Relaxed surfaces of Pt3B (P6322)

Miller indices refer to the conventional cell with roughly a = 5.2 Å, c = 4.8 Å. A slab's termination, or an adsorbate's site, needn't be the most stable one. Unless it was free, the lattice is the bulk crystal's, which may come from another functional.

A (0001) slab (24 B and 72 Pt atoms), relaxed in r2SCAN:
96
Lattice="10.1568 0 0 -5.0784 8.7961 0 0 0 28.886" pbc="T T F"
B 4.888 2.438 7.827
B -1.812 7.43 7.811
Pt 3.506 0.679 7.875
Pt 6.309 1.045 7.901
Pt 0.241 7.317 8.114
Pt -1.581 2.76 8.228
Pt 0.905 1.687 8.291
Pt 0.66 4.406 8.267
Pt -1.932 5.463 8.275
Pt 3.176 3.388 8.359
Pt 5.888 4.157 8.425
Pt 3.835 8.767 8.426
Pt -3.803 7.589 8.46
Pt 3.036 6.109 8.566
B 5.045 5.992 9.081
B 7.687 1.361 9.456
B 2.589 1.605 9.51
B -0.141 5.808 9.526
Pt 1.597 8.618 10.507
Pt 4.334 1.36 10.706
Pt 6.805 2.87 10.696
Pt 6.729 5.781 10.712
Pt 1.674 0.159 10.802
Pt 9.327 1.377 10.849
Pt -1.016 4.337 10.776
Pt 4.194 4.53 10.781
Pt 1.577 5.744 10.792
Pt -0.886 7.377 10.752
Pt 4.401 7.363 10.75
Pt 1.835 3.019 10.896
B 2.557 7.321 11.849
B 5.046 2.958 11.89
B -2.61 7.324 11.923
B 0.017 2.947 11.971
Pt 5.897 1.415 13.12
Pt 6.011 4.431 13.137
Pt 0.805 7.419 13.122
Pt 3.431 0.015 13.181
Pt 3.382 3.033 13.219
Pt 8.416 2.992 13.198
Pt -1.736 5.815 13.156
Pt 3.318 5.841 13.185
Pt -4.282 7.437 13.193
Pt 3.426 8.755 13.168
Pt 0.756 1.43 13.279
Pt 0.915 4.394 13.252
B 7.593 1.444 14.399
B 2.519 1.466 14.426
B 0.004 5.924 14.399
B 5.082 5.881 14.38
Pt 4.31 1.441 15.542
Pt 6.777 3.038 15.536
Pt 9.312 1.407 15.627
Pt -0.947 4.437 15.613
Pt 4.159 4.433 15.598
Pt -3.34 5.863 15.625
Pt -0.878 7.438 15.586
Pt 1.601 8.715 15.557
Pt 1.593 0.001 15.685
Pt 1.725 3.018 15.654
Pt 1.715 5.805 15.659
Pt 4.266 7.382 15.658
B 5.091 2.939 16.839
B -0.035 3.011 16.858
B -2.523 7.335 16.945
B 2.53 7.358 16.918
Pt 5.964 1.308 17.877
Pt 3.463 0.184 17.99
Pt 0.805 1.505 18.04
Pt 8.333 2.895 18
Pt 3.364 3.125 18.022
Pt 6.025 4.454 17.953
Pt -1.631 5.729 18.041
Pt 0.728 7.308 18.004
Pt 0.901 4.496 18.083
Pt 3.476 5.876 18.106
Pt 3.564 8.768 18.094
Pt -4.086 7.532 18.326
B 7.547 1.373 19.28
B 2.54 1.623 19.27
B 5.22 5.88 19.347
B -0.112 5.833 19.711
Pt -1.213 7.519 20.219
Pt -0.842 3.908 20.343
Pt -3.118 5.501 20.379
Pt 1.899 6.025 20.371
Pt 1.213 8.759 20.414
Pt 4.148 1.628 20.532
Pt 6.626 2.779 20.509
Pt 1.937 3.349 20.52
Pt 4.455 4.393 20.561
Pt 1.42 0.541 20.68
Pt 8.798 1.033 20.92
Pt 4.802 7.215 20.912
B 0.294 2.261 20.986
B 2.886 7.752 20.965
